Relaxed surfaces of LuCoSi (Pnma)

Miller indices refer to the conventional cell with roughly a = 6.7 Å, b = 4.1 Å, c = 6.9 Å. A slab's termination, or an adsorbate's site, needn't be the most stable one. Unless it was free, the lattice is the bulk crystal's, which may come from another functional.

A (101) slab with O added as an adsorbate (Co16Lu16OSi16), relaxed in RPBE with the first 24 atoms held:
49
Lattice="8.2082 0 0 0 9.7646 0 0 0 23.169" pbc="T T F"
Lu 1.026 3.985 6.385
Lu 5.13 3.985 6.385
Lu 3.078 9.042 6.441
Lu 7.182 9.042 6.441
Si 1.026 6.918 6.511
Si 5.13 6.918 6.511
Co 3.078 2.178 7.128
Co 7.182 2.178 7.128
Si 1.026 1.134 7.35
Si 5.13 1.134 7.35
Co 3.078 6.44 7.469
Co 7.182 6.44 7.469
Co 1.026 8.499 8.264
Co 5.13 8.499 8.264
Si 3.078 4.076 8.369
Si 7.182 4.076 8.369
Co 1.026 2.972 8.989
Co 5.13 2.972 8.989
Lu 1.026 5.842 9.385
Lu 5.13 5.842 9.385
Si 3.078 7.843 9.354
Si 7.182 7.843 9.354
Lu 3.078 1.009 9.45
Lu 7.182 1.009 9.45
Lu 1.026 8.763 11.217
Lu 5.13 8.753 11.227
Si 1.026 1.929 11.298
Si 5.13 1.919 11.3
Lu 3.087 3.934 11.298
Lu 7.174 3.934 11.298
Co 3.073 6.788 11.713
Co 7.187 6.788 11.713
Si 1.026 5.744 12.203
Co 3.078 1.256 12.376
Co 7.182 1.256 12.376
Si 5.13 5.676 12.405
Co 1.026 3.335 13.184
Co 5.13 3.31 13.188
Si 3.08 8.63 13.299
Si 7.181 8.63 13.299
Co 5.13 7.612 13.55
Co 1.026 7.605 13.589
Si 3.082 2.81 14.143
Si 7.178 2.81 14.143
Lu 1.026 0.727 14.198
Lu 5.13 0.706 14.238
Lu 2.859 5.711 14.439
Lu 7.402 5.711 14.439
O 1.026 6.306 15.254

A (101) slab with O added as an adsorbate (Co16Lu16OSi16), relaxed in RPBE with the first 24 atoms held:
49
Lattice="8.2082 0 0 0 9.7646 0 0 0 23.169" pbc="T T F"
Lu 1.026 3.985 6.385
Lu 5.13 3.985 6.385
Lu 3.078 9.042 6.441
Lu 7.182 9.042 6.441
Si 1.026 6.918 6.511
Si 5.13 6.918 6.511
Co 3.078 2.178 7.128
Co 7.182 2.178 7.128
Si 1.026 1.134 7.35
Si 5.13 1.134 7.35
Co 3.078 6.44 7.469
Co 7.182 6.44 7.469
Co 1.026 8.499 8.264
Co 5.13 8.499 8.264
Si 3.078 4.076 8.369
Si 7.182 4.076 8.369
Co 1.026 2.972 8.989
Co 5.13 2.972 8.989
Lu 1.026 5.842 9.385
Lu 5.13 5.842 9.385
Si 3.078 7.843 9.354
Si 7.182 7.843 9.354
Lu 3.078 1.009 9.45
Lu 7.182 1.009 9.45
Lu 1.01 8.768 11.233
Lu 5.146 8.768 11.233
Si 1.008 1.912 11.33
Si 5.148 1.912 11.329
Lu 3.078 3.902 11.28
Lu 7.182 3.914 11.282
Co 3.078 6.77 11.679
Co 7.182 6.779 11.694
Co 3.078 1.273 12.285
Si 1.024 5.669 12.3
Si 5.132 5.669 12.3
Co 7.182 1.216 12.412
Co 1.037 3.279 13.239
Co 5.12 3.277 13.239
Si 3.078 8.571 13.262
Si 7.182 8.651 13.385
Co 1.024 7.572 13.541
Co 5.132 7.572 13.541
Si 7.182 2.79 14.121
Si 3.078 2.816 14.185
Lu 3.078 5.775 14.286
Lu 7.182 5.755 14.281
Lu 1.191 0.703 14.404
Lu 4.965 0.703 14.405
O 3.078 1.482 15.36

A (101) slab with NH2 added as an adsorbate (Co16H2Lu16NSi16), relaxed in RPBE with the first 24 atoms held:
51
Lattice="8.2082 0 0 0 9.7646 0 0 0 23.169" pbc="T T F"
Lu 1.026 3.985 6.385
Lu 5.13 3.985 6.385
Lu 3.078 9.042 6.441
Lu 7.182 9.042 6.441
Si 1.026 6.918 6.511
Si 5.13 6.918 6.511
Co 3.078 2.178 7.128
Co 7.182 2.178 7.128
Si 1.026 1.134 7.35
Si 5.13 1.134 7.35
Co 3.078 6.44 7.469
Co 7.182 6.44 7.469
Co 1.026 8.499 8.264
Co 5.13 8.499 8.264
Si 3.078 4.076 8.369
Si 7.182 4.076 8.369
Co 1.026 2.972 8.989
Co 5.13 2.972 8.989
Lu 1.026 5.842 9.385
Lu 5.13 5.842 9.385
Si 3.078 7.843 9.354
Si 7.182 7.843 9.354
Lu 3.078 1.009 9.45
Lu 7.182 1.009 9.45
Lu 5.13 8.738 11.234
Lu 1.026 8.793 11.202
Si 1.026 1.949 11.29
Si 5.13 1.912 11.313
Lu 3.1 3.932 11.293
Lu 7.16 3.932 11.293
Co 3.074 6.796 11.697
Co 7.186 6.796 11.697
Si 1.026 5.706 12.221
Co 3.072 1.253 12.384
Co 7.188 1.253 12.384
Si 5.13 5.692 12.4
Co 1.026 3.336 13.178
Co 5.13 3.325 13.201
Si 3.099 8.632 13.321
Si 7.161 8.632 13.321
Co 1.026 7.648 13.427
Co 5.13 7.598 13.599
Si 3.079 2.823 14.15
Si 7.181 2.823 14.149
Lu 5.13 0.728 14.24
Lu 1.026 0.75 14.22
Lu 2.862 5.735 14.407
Lu 7.398 5.735 14.407
N 1.026 5.824 15.931
H 1.026 4.987 16.529
H 1.026 6.625 16.571
